Relaxed structures: NaPoSe2

Superlattices of NaPoSe2 and NaPoS2 were built with (110) interfaces. Each has n planes of Se and then n of S, and n was varied. Indices refer to the conventional cell of the ordered crystal (I41/amd). Each stands free: its atoms and lattice relaxed, so the two kinds of layer share one in-plane lattice. The two pure crystals are given unstrained, in the same structure.

NaPoSe2 (I41/amd), relaxed in PBEsol (VASP):
{"group": "I4_1/amd", "origin": 2, "cell": {"a": 5.971, "c": 11.861}, "sites": [["Na", "4b", 0, 0.25, 0.375], ["Po", "4a", 0, 0.25, 0.875], ["Se", "8e", 0, 0.25, 0.1147]]}

NaPoSeS (I-4m2), 1 + 1 superlattice, relaxed in PBEsol (VASP):
{"group": "I-4m2", "cell": {"a": 5.856, "c": 11.621}, "sites": [["Na", "2b", 0, 0, 0.5], ["Na", "2c", 0, 0.5, 0.25], ["Po", "2a", 0, 0, 0], ["Po", "2d", 0, 0.5, 0.75], ["S", "4e", 0, 0, 0.2377], ["Se", "4f", 0, 0.5, 0.5053]]}

NaPoSeS (P2/c), 2 + 2 superlattice, relaxed in PBEsol (VASP):
{"group": "P2/c", "cell": {"a": 7.137, "b": 8.285, "c": 7.133, "beta": 109.01}, "sites": [["Na", "2e", 0, 0.1376, 0.75], ["Na", "2f", 0.5, 0.3851, 0.75], ["Po", "2e", 0, 0.3807, 0.25], ["Po", "2f", 0.5, 0.1319, 0.25], ["S", "4g", 0.2367, 0.377, 0.0153], ["Se", "4g", 0.2574, 0.1251, 0.4938]]}

NaPoS2 (I41/amd), relaxed in PBEsol (VASP):
{"group": "I4_1/amd", "origin": 2, "cell": {"a": 5.744, "c": 11.322}, "sites": [["Na", "4b", 0, 0.25, 0.375], ["Po", "4a", 0, 0.25, 0.875], ["S", "8e", 0, 0.25, 0.1145]]}
